Relaxed structures from a DFT study of a regular Zn-O bond near the interface of amorphous SiO2 on amorphous InGaZnO4

They can include metastable forms and reference structures, such as a clean host or a free molecule. Learned potentials proposed many of the starting structures, and made any amorphous part.

A reaction's end (Ga20H2In20O150Si35Zn20), relaxed in r2SCAN:
247
Lattice="11 0 0 0 11 0 0 0 26.3236" pbc="T T T"
Si 9.319 10.093 0.104
O 4.719 10.287 0.117
O 7.626 9.981 0.163
O 6.712 1.897 0.383
O 9.762 0.561 0.459
O 1.551 7.472 0.511
Zn 8.823 2.15 0.622
O 4.636 3.764 0.555
Zn 0.471 5.781 0.578
Ga 6.272 0.163 0.718
O 2.15 2.512 0.714
O 2.046 10.43 0.787
In 5.422 5.798 0.949
O 9.574 6.01 1.023
O 6.697 7.444 1.147
O 10.003 9.037 1.155
In 8.678 7.565 1.942
Ga 0.9 8.747 1.882
Zn 2.985 3.895 1.964
In 1.845 1.02 2.176
O 9.015 3.257 2.179
O 1.054 4.748 2.199
O 6.051 10.821 2.48
Zn 4.582 9.42 2.638
O 4.283 5.42 2.668
O 2.651 8.482 2.812
Ga 10.656 3.651 2.864
O 5.98 2.882 3.146
O 10.908 7.506 3.086
O 0.694 10.282 3.118
O 0.42 2.053 3.319
O 3.474 10.951 3.272
O 3.117 2.556 3.412
Zn 7.834 2.523 3.483
Zn 3.624 7.02 3.705
O 8.155 8.592 3.677
Ga 5.542 4.543 3.786
O 7.006 5.665 3.891
Zn 0.768 5.94 3.895
Zn 7.362 10.319 3.886
In 4.994 1.236 3.961
Ga 2.212 9.877 4.133
O 8.529 0.857 4.241
O 5.099 8.246 4.161
O 10.321 4.576 4.492
In 10.619 0.635 4.647
Zn 6.788 7.443 4.819
In 9.943 8.223 4.811
O 2.39 6.177 4.914
Ga 2.526 2.252 5.141
O 6.072 10.905 5.245
O 1.75 0.587 5.35
O 4.75 4.646 5.443
In 8.37 5.006 5.397
O 7.266 3.206 5.553
O 2.65 9.027 5.676
O 10.684 9.854 5.763
O 4.239 1.955 5.87
O 8.557 7.028 5.867
Zn 4.946 9.327 5.895
O 0.169 7.022 6.113
O 1.835 3.604 6.229
O 10.115 1.9 6.291
Zn 10.845 3.703 6.321
Ga 3.123 5.012 6.261
In 7.926 1.311 6.353
Ga 1.876 7.557 6.496
Ga 5.605 3.546 6.713
O 6.144 7.931 6.82
In 1.935 10.515 7.214
O 8.197 10.46 7.238
O 9.432 4.825 7.289
O 2.974 6.405 7.431
Ga 10 6.66 7.535
O 4.196 10.172 7.519
Ga 4.46 0.991 7.58
O 6.096 1.852 7.567
O 6.579 4.95 7.635
Zn 10.033 9.848 7.614
Ga 7.49 8.823 7.697
O 3.975 3.928 7.882
O 2.702 1.298 8.113
O 1.56 8.644 8.166
Zn 10.336 1.701 8.334
Zn 5.653 6.626 8.313
O 9.175 8.162 8.279
O 8.456 2.265 8.386
Ga 2.373 3.051 8.441
O 0.28 0.028 8.457
Ga 7.936 4.066 8.604
O 0.539 3.286 8.723
O 0.34 6.192 8.814
Ga 6.716 1.547 9.364
In 2.283 6.976 9.394
O 4.363 7.611 9.444
O 6.771 9.168 9.366
O 4.966 0.744 9.642
In 4.705 9.622 9.629
Ga 10.765 4.691 9.669
Zn 4.8 4.119 9.814
O 6.581 3.347 9.905
O 8.938 4.874 9.943
Zn 0.918 9.64 9.964
O 3.1 3.03 10.232
O 6.328 6.143 10.464
O 3.48 5.556 10.571
In 8.306 9.732 10.627
O 7.66 0.745 10.688
O 2.821 10.118 10.677
O 10.289 10.292 10.829
In 3.166 1.115 10.974
O 1.38 7.985 11.095
O 0.523 4.935 11.344
Ga 7.947 5.806 11.277
Ga 4.79 6.721 11.292
O 9.78 2.441 11.424
Zn 2.361 4.264 11.528
O 9.057 7.197 11.701
Ga 10.605 0.83 11.837
In 7.754 2.542 11.844
O 1.295 1.56 11.973
O 4.653 8.45 12.018
O 5.713 2.454 12.319
In 0.117 6.873 12.354
O 7.343 9.382 12.375
Zn 10.559 3.774 12.601
O 7.641 4.537 12.591
In 2.679 8.884 12.711
O 3.63 1.064 13.058
O 4.578 5.684 13.071
O 2.176 6.821 13.396
Zn 8.52 8.222 13.368
Ga 5.76 9.174 13.396
O 10.022 10.998 13.415
Si 5.146 1.481 13.524
O 2.47 4.139 13.46
O 5.979 0.093 13.629
O 10.22 5.437 13.683
In 5.951 4.18 13.845
O 10.448 8.329 13.779
O 1.433 10.097 13.81
Si 3.127 5.596 13.887
O 8.243 1.938 14.026
In 1.927 2.006 13.981
Zn 7.957 10.953 13.954
O 10.866 2.658 14.158
O 6.72 7.637 14.214
Si 10.892 9.842 14.195
O 4.188 9.196 14.522
H 8.216 9.556 14.725
O 5.138 2.494 14.764
Si 9.474 2.434 14.975
Si 9.836 5.291 15.216
O 6.503 5.248 15.476
O 3.459 5.648 15.478
Si 6.935 6.743 15.53
O 9.082 3.928 15.56
O 8.731 6.594 15.658
O 10.478 9.983 15.78
O 2.169 2.148 15.957
H 9.21 7.391 15.95
Si 4.154 9.762 16.054
O 9.779 1.477 16.239
O 0.081 5.61 16.161
O 5.523 10.59 16.32
O 2.859 10.657 16.395
Si 9.615 10.951 16.755
O 6.576 7.491 16.904
O 8.019 10.723 16.858
O 4.516 3.806 17.048
Si 3.645 5.141 17.007
Si 2.572 1.108 17.092
O 4.172 8.559 17.136
Si 6.571 0.221 17.364
O 6.418 1.837 17.399
O 2.161 4.947 17.653
Si 0.635 5.46 17.669
Si 5.24 7.586 17.842
Si 5.069 2.584 17.921
O 4.479 6.175 17.944
O 3.893 1.483 17.966
O 1.406 1.04 18.209
O 10.186 10.687 18.238
O 0.55 6.963 18.285
O 10.659 4.478 18.506
O 6.335 10.683 18.874
Si 0.109 0.71 19.075
O 10.168 2.007 19.331
O 5.782 8.135 19.274
O 5.413 3.134 19.412
O 2.581 8.052 19.643
Si 1.111 7.375 19.736
Si 10.411 3.523 19.792
Si 5.818 9.626 19.958
O 3.18 4.138 20.408
O 4.286 9.901 20.416
O 0.542 0.054 20.477
O 0.134 8.432 20.476
O 1.247 6.022 20.6
O 0.733 3.482 20.713
Si 4.748 3.87 20.665
O 9.161 4.066 20.69
O 5.396 5.336 20.919
Si 3.31 8.731 20.93
Si 1.808 4.599 21.101
O 6.686 9.732 21.309
Si 0.641 9.714 21.353
O 4.062 7.559 21.761
O 2.161 9.415 21.834
O 4.934 2.983 22.005
Si 5.079 6.363 22.124
Si 8.828 3.945 22.27
O 7.522 3.033 22.511
O 6.505 6.995 22.488
O 1.979 4.733 22.691
O 10.779 9.898 22.68
Si 6.71 10.353 22.822
O 6.045 0.827 22.877
O 8.936 8.045 22.853
Si 6.09 2.426 22.985
O 10.15 3.391 23.012
O 8.562 5.404 22.982
O 8.287 10.598 23.142
Si 7.906 6.875 23.239
O 4.442 5.514 23.377
Si 9.426 9.498 23.416
Si 2.971 5.035 23.913
O 6.03 9.38 23.897
O 5.766 2.896 24.503
Si 10.568 3.416 24.583
O 2.41 6.316 24.744
O 0.738 2.327 24.811
O 2.983 3.658 24.776
O 7.65 6.917 24.849
O 9.725 9.454 24.992
O 2.993 0.901 25.126
O 2.841 9.065 25.081
O 10.911 4.909 25.171
O 9.136 3.153 25.34
Si 2.246 2.346 25.423
In 8.721 5.247 25.677
Si 2.77 7.559 25.724
In 6.22 8.428 25.663
Si 3.134 10.457 25.906
Si 5.937 3.217 26.078
O 4.324 7.285 26.222
O 6.875 4.549 26.307

A reaction's end (Ga20H2In20O150Si35Zn20), relaxed in r2SCAN:
247
Lattice="11 0 0 0 11 0 0 0 26.3236" pbc="T T T"
O 6.878 4.554 0.006
Si 9.318 10.086 0.111
O 4.755 10.303 0.059
O 7.625 9.976 0.171
O 9.762 0.559 0.444
O 6.72 1.9 0.408
O 1.544 7.488 0.521
Zn 8.84 2.157 0.624
O 4.639 3.762 0.575
Zn 0.449 5.791 0.594
Ga 6.285 0.164 0.731
O 2.163 2.514 0.73
O 2.106 10.442 0.812
In 5.404 5.809 0.934
O 9.543 6.035 0.995
O 6.636 7.486 1.165
O 9.996 9.045 1.186
In 8.63 7.577 1.911
Ga 0.922 8.724 1.91
Zn 3.002 3.888 1.981
In 1.908 1.013 2.201
O 9.045 3.243 2.197
O 1.067 4.741 2.198
O 6.071 10.782 2.493
O 4.312 5.411 2.684
Zn 4.637 9.374 2.705
O 2.725 8.459 2.83
Ga 10.694 3.62 2.869
O 10.967 7.48 3.091
O 0.746 10.249 3.142
O 6.01 2.845 3.159
O 0.453 2.02 3.32
O 3.528 10.932 3.322
O 3.148 2.54 3.441
Zn 7.869 2.495 3.498
O 8.168 8.543 3.69
Ga 5.568 4.513 3.785
Zn 3.674 6.996 3.751
O 7.03 5.632 3.919
Zn 0.811 5.913 3.913
Zn 7.418 10.287 3.868
In 5.051 1.205 4.007
O 8.57 0.822 4.235
Ga 2.264 9.846 4.15
O 5.149 8.218 4.262
O 10.371 4.537 4.504
In 10.658 0.61 4.654
In 9.972 8.182 4.798
O 2.432 6.139 4.939
Zn 6.842 7.401 4.887
Ga 2.577 2.217 5.175
O 6.175 10.882 5.281
O 1.771 0.564 5.39
O 4.782 4.581 5.448
In 8.407 4.94 5.394
O 7.311 3.137 5.559
O 2.667 9.012 5.705
O 10.577 9.847 5.775
O 4.281 1.894 5.915
O 8.61 6.96 5.87
Zn 5.042 9.309 5.971
O 0.21 7.005 6.103
O 10.133 1.865 6.301
O 1.888 3.567 6.272
Zn 10.894 3.659 6.319
Ga 3.178 4.986 6.289
In 7.947 1.227 6.356
Ga 1.914 7.528 6.513
Ga 5.652 3.495 6.726
O 6.223 7.927 6.942
In 2.016 10.491 7.248
O 9.477 4.764 7.284
O 3.046 6.398 7.445
Ga 10.016 6.622 7.503
O 8.171 10.499 7.495
O 6.162 1.819 7.602
O 6.63 4.895 7.625
O 4.262 10.139 7.572
Ga 4.532 0.96 7.663
Zn 10.049 9.828 7.653
O 4.032 3.909 7.902
Ga 7.527 8.815 7.886
O 2.771 1.267 8.198
O 1.588 8.62 8.173
Zn 10.396 1.666 8.327
O 9.229 8.118 8.294
O 8.521 2.205 8.44
Zn 5.678 6.591 8.361
Ga 2.428 3.039 8.458
O 0.341 10.998 8.456
Ga 7.985 4.01 8.583
O 0.59 3.249 8.748
O 0.374 6.155 8.774
Ga 6.863 1.438 9.393
In 2.286 6.964 9.398
O 4.36 7.631 9.502
O 6.848 9.043 9.602
O 5.066 0.703 9.679
Ga 10.794 4.668 9.653
In 4.774 9.61 9.742
Zn 4.879 4.111 9.844
O 6.657 3.272 9.905
O 8.958 4.903 9.9
Zn 0.956 9.651 9.973
O 3.166 3.039 10.251
O 6.25 6.031 10.376
O 3.457 5.562 10.569
O 2.861 10.124 10.738
O 7.702 0.666 10.847
O 10.328 10.312 10.827
In 8.391 9.576 10.879
In 3.172 1.128 10.971
O 1.396 8.011 11.091
Ga 7.932 5.831 11.181
O 0.541 4.967 11.319
Ga 4.756 6.733 11.289
O 9.783 2.522 11.39
Zn 2.374 4.261 11.535
O 8.977 7.288 11.661
Ga 10.579 0.893 11.771
In 7.747 2.644 11.783
O 1.279 1.59 11.937
O 4.747 8.493 12.078
O 5.712 2.508 12.328
In 0.137 6.904 12.329
H 6.751 7.221 12.437
O 7.632 4.618 12.547
Zn 10.575 3.833 12.605
In 2.688 8.934 12.739
O 7.559 9.435 12.787
H 6.513 6.729 12.941
O 3.614 1.124 13.057
O 4.54 5.694 13.057
O 9.927 0.064 13.363
O 2.175 6.862 13.394
Si 5.12 1.55 13.529
O 2.429 4.155 13.466
O 5.943 0.145 13.637
Zn 7.918 0.196 13.626
O 10.243 5.503 13.636
Zn 8.553 7.962 13.617
Ga 5.736 9.237 13.577
O 10.446 8.416 13.68
O 1.38 10.216 13.766
In 5.98 4.222 13.871
Si 3.096 5.61 13.897
In 1.875 1.99 13.97
O 8.207 2.088 13.974
O 10.843 2.692 14.146
Si 10.842 9.922 14.128
O 4.042 9.248 14.526
O 6.705 8.107 14.741
O 5.146 2.548 14.776
Si 9.435 2.553 14.952
Si 9.741 5.454 15.169
O 6.302 5.473 15.398
O 8.657 6.679 15.37
O 9.03 4.039 15.489
O 3.394 5.645 15.489
Si 7.02 6.837 15.702
O 10.336 10.06 15.678
O 2.139 1.955 15.94
O 0.002 5.662 16.14
Si 4.065 9.693 16.103
O 9.678 1.571 16.21
O 5.341 10.671 16.264
O 7.874 10.764 16.502
Si 9.475 0.027 16.646
O 2.74 10.46 16.605
Si 3.572 5.115 17.015
O 4.416 3.757 17.055
O 4.35 8.445 17.073
Si 2.473 0.985 17.152
O 6.735 7.246 17.237
Si 6.487 0.199 17.252
O 6.318 1.8 17.424
O 2.071 4.909 17.619
Si 0.563 5.494 17.633
Si 4.96 2.542 17.945
Si 5.286 7.457 17.94
O 3.782 1.437 18.018
O 4.396 6.115 18
O 1.256 0.979 18.217
O 9.929 10.773 18.167
O 0.574 6.988 18.269
O 10.57 4.548 18.502
O 6.409 10.517 18.723
Si 10.911 0.724 19.042
O 10.052 2.073 19.302
O 5.347 3.11 19.421
O 5.692 8.068 19.395
O 2.59 8.114 19.607
Si 1.145 7.384 19.713
Si 10.324 3.582 19.774
Si 5.833 9.611 19.922
O 0.273 0.035 20.449
O 3.108 4.008 20.435
O 4.312 9.978 20.364
O 0.145 8.398 20.481
O 1.331 6.034 20.572
O 0.64 3.52 20.699
Si 4.69 3.858 20.672
O 9.1 4.126 20.713
O 5.245 5.371 20.873
Si 3.308 8.827 20.883
Si 1.765 4.579 21.098
Si 0.583 9.724 21.321
O 6.71 9.795 21.261
O 2.147 9.57 21.725
O 4.023 7.661 21.771
O 4.95 3.016 22.029
Si 5.001 6.412 22.085
Si 8.81 3.966 22.296
O 6.469 6.964 22.431
O 7.529 3.027 22.543
O 1.921 4.722 22.694
O 10.79 9.828 22.703
Si 6.725 10.367 22.795
O 6.047 0.835 22.893
O 8.884 8.038 22.865
Si 6.092 2.434 23.006
O 10.147 3.421 23.02
O 8.522 5.405 23.053
O 8.303 10.604 23.131
Si 7.835 6.883 23.243
O 4.374 5.564 23.346
Si 9.415 9.478 23.424
O 6.054 9.359 23.843
Si 2.919 5.061 23.902
O 5.765 2.9 24.526
Si 10.565 3.432 24.591
O 2.356 6.347 24.73
O 0.737 2.346 24.828
O 2.966 3.697 24.791
O 7.559 6.927 24.851
O 9.708 9.427 25.004
O 2.995 0.926 25.127
O 2.832 9.087 25.08
O 10.903 4.925 25.182
O 9.132 3.164 25.345
Si 2.247 2.37 25.435
In 8.702 5.265 25.638
Si 2.747 7.577 25.714
In 6.171 8.463 25.651
Si 3.154 10.478 25.898
Si 5.943 3.219 26.101
O 4.3 7.283 26.196

A reaction's end (Ga20H2In20O150Si35Zn20), relaxed in r2SCAN:
247
Lattice="11 0 0 0 11 0 0 0 26.3236" pbc="T T T"
O 6.875 4.554 0.038
Si 9.312 10.084 0.103
O 4.737 10.302 0.069
O 7.619 9.978 0.157
O 9.755 0.56 0.423
O 6.707 1.901 0.402
O 1.537 7.487 0.523
Zn 8.831 2.153 0.622
O 4.623 3.773 0.569
Zn 0.454 5.789 0.589
Ga 6.274 0.164 0.72
O 2.149 2.517 0.719
O 2.082 10.442 0.804
In 5.402 5.812 0.96
O 9.554 6.032 1.011
O 6.658 7.473 1.164
O 9.991 9.048 1.179
In 8.649 7.573 1.936
Ga 0.909 8.733 1.91
Zn 2.989 3.892 1.979
In 1.89 1.02 2.192
O 9.032 3.254 2.181
O 1.062 4.752 2.199
O 6.061 10.79 2.479
O 4.295 5.415 2.694
Zn 4.617 9.389 2.688
O 2.693 8.468 2.828
Ga 10.674 3.642 2.866
O 5.99 2.864 3.149
O 10.94 7.495 3.098
O 0.726 10.264 3.135
O 0.434 2.038 3.303
O 3.511 10.938 3.303
O 3.131 2.541 3.427
Zn 7.853 2.529 3.494
Zn 3.648 7.007 3.746
O 8.161 8.561 3.692
Ga 5.556 4.524 3.799
O 7.018 5.645 3.923
Zn 0.796 5.928 3.914
Zn 7.405 10.304 3.858
In 5.033 1.217 3.99
Ga 2.246 9.863 4.146
O 8.557 0.844 4.222
O 5.125 8.227 4.228
O 10.345 4.566 4.495
In 10.646 0.629 4.638
In 9.96 8.199 4.818
O 2.414 6.157 4.946
Zn 6.82 7.417 4.867
Ga 2.557 2.231 5.165
O 6.147 10.885 5.255
O 1.76 0.571 5.37
In 8.385 4.972 5.429
O 7.304 3.162 5.535
O 4.767 4.596 5.461
O 2.644 9.025 5.7
O 10.562 9.877 5.774
O 4.261 1.911 5.894
O 8.59 6.992 5.881
Zn 5.014 9.32 5.938
O 0.203 7.034 6.128
O 1.865 3.587 6.239
In 7.961 1.261 6.332
O 10.144 1.888 6.288
Zn 10.883 3.691 6.307
Ga 3.154 4.987 6.293
Ga 1.915 7.54 6.523
Ga 5.638 3.506 6.729
O 6.19 7.919 6.893
In 1.983 10.507 7.239
O 9.491 4.799 7.298
O 3.037 6.399 7.449
O 6.148 1.81 7.547
Ga 10.03 6.649 7.539
O 4.244 10.143 7.546
O 8.127 10.52 7.473
Ga 4.506 0.965 7.629
O 6.639 4.9 7.61
Zn 10.018 9.888 7.647
Ga 7.51 8.808 7.811
O 4.017 3.91 7.923
O 2.752 1.28 8.164
O 1.618 8.638 8.199
Zn 10.407 1.706 8.332
O 9.225 8.168 8.268
O 8.521 2.223 8.391
Zn 5.681 6.585 8.352
O 0.323 0.018 8.465
Ga 2.433 3.033 8.52
Ga 7.969 4.019 8.612
O 0.6 3.278 8.781
O 0.377 6.18 8.814
Ga 6.86 1.394 9.296
In 2.316 6.957 9.41
O 4.386 7.607 9.509
O 6.835 8.986 9.533
O 5.056 0.695 9.64
Ga 10.764 4.696 9.672
In 4.779 9.599 9.688
O 6.64 3.21 9.864
Zn 4.889 4.115 9.875
O 8.933 4.875 9.941
Zn 1.005 9.641 9.981
O 3.172 3.02 10.303
O 6.222 5.913 10.369
O 3.445 5.567 10.623
O 7.722 0.583 10.704
In 8.454 9.505 10.734
O 2.916 10.118 10.774
O 10.39 10.255 10.871
In 3.264 1.117 11.062
O 1.451 7.992 11.109
Ga 7.895 5.882 11.272
Ga 4.813 6.703 11.318
O 9.169 7.319 11.326
O 9.802 2.402 11.385
O 0.478 4.936 11.377
Zn 2.322 4.269 11.539
In 7.742 2.506 11.68
Ga 10.644 0.821 11.823
O 1.337 1.504 12.012
O 4.785 8.436 12.102
O 5.722 2.432 12.286
In 0.124 6.912 12.297
O 7.803 4.431 12.487
Zn 10.324 3.855 12.569
O 7.526 9.469 12.634
H 7.127 6.734 12.653
In 2.731 8.862 12.738
O 4.614 5.679 13.088
O 3.645 1.131 13.171
Zn 8.34 7.793 13.194
O 2.201 6.813 13.414
O 9.955 10.998 13.419
O 2.488 4.148 13.475
Ga 5.789 9.23 13.532
Zn 7.957 0.144 13.578
Si 5.176 1.558 13.569
O 5.985 0.141 13.7
O 10.103 5.548 13.669
O 10.203 8.276 13.703
In 6.12 4.249 13.788
O 1.305 9.912 13.806
Si 3.161 5.592 13.905
O 8.233 2.033 13.983
In 1.892 2.104 13.982
O 10.834 2.757 14.122
Si 10.753 9.747 14.139
O 4.111 9.224 14.53
O 6.858 8.156 14.739
O 5.274 2.621 14.76
Si 9.457 2.491 14.947
Si 9.821 5.341 15.222
O 6.572 5.47 15.335
O 3.467 5.64 15.504
O 9.059 3.975 15.568
Si 7.023 6.904 15.724
O 10.247 9.87 15.707
O 8.807 6.677 15.776
H 9.341 7.481 15.928
O 2.15 2.053 15.957
O 0.122 5.577 16.118
Si 4.078 9.72 16.087
O 9.771 1.466 16.158
O 5.368 10.664 16.305
O 2.756 10.536 16.521
O 7.893 10.738 16.591
Si 9.497 10.951 16.656
Si 3.621 5.104 17.026
Si 2.5 1.038 17.127
O 4.515 3.784 17.063
O 4.273 8.485 17.108
O 6.662 7.313 17.229
Si 6.502 0.198 17.299
O 6.362 1.802 17.45
O 2.132 4.859 17.645
Si 0.63 5.436 17.646
O 3.812 1.466 17.998
Si 5.008 2.552 17.959
O 4.391 6.134 18.02
Si 5.223 7.507 17.963
O 1.297 0.996 18.207
O 0.597 6.951 18.239
O 10.007 10.723 18.163
O 10.606 4.509 18.49
O 6.384 10.543 18.778
Si 10.96 0.708 19.03
O 10.074 2.041 19.286
O 5.364 3.103 19.446
O 5.663 8.091 19.414
O 2.584 8.096 19.613
Si 1.137 7.369 19.7
Si 10.342 3.547 19.771
Si 5.801 9.629 19.964
O 0.334 0.026 20.436
O 3.117 4.027 20.439
O 0.127 8.392 20.442
O 4.276 9.977 20.404
O 1.298 6.013 20.553
O 0.657 3.494 20.699
Si 4.696 3.854 20.69
O 9.109 4.092 20.69
O 5.268 5.361 20.891
Si 3.289 8.801 20.904
Si 1.764 4.574 21.101
Si 0.57 9.703 21.311
O 6.68 9.797 21.298
O 4.01 7.632 21.776
O 2.116 9.508 21.756
O 4.933 3.005 22.043
Si 5.003 6.4 22.101
Si 8.803 3.954 22.277
O 6.456 6.978 22.449
O 7.519 3.016 22.521
O 1.915 4.739 22.692
O 10.75 9.835 22.67
Si 6.7 10.368 22.833
O 6.029 0.837 22.93
O 8.872 8.036 22.859
Si 6.086 2.437 23.018
O 10.137 3.416 23.011
O 8.513 5.402 23
Si 7.836 6.87 23.238
O 8.278 10.601 23.161
O 4.375 5.549 23.357
Si 9.396 9.474 23.425
Si 2.916 5.054 23.909
O 6.024 9.356 23.87
O 5.774 2.932 24.529
Si 10.55 3.431 24.584
O 2.361 6.336 24.745
O 0.721 2.344 24.817
O 2.957 3.68 24.776
O 7.571 6.905 24.847
O 9.713 9.418 24.999
O 2.978 0.917 25.119
O 2.826 9.078 25.081
O 10.89 4.922 25.177
O 9.116 3.164 25.336
Si 2.231 2.361 25.427
In 8.697 5.259 25.669
Si 2.746 7.573 25.724
In 6.178 8.446 25.666
Si 3.14 10.473 25.898
Si 5.935 3.228 26.111
O 4.298 7.283 26.213
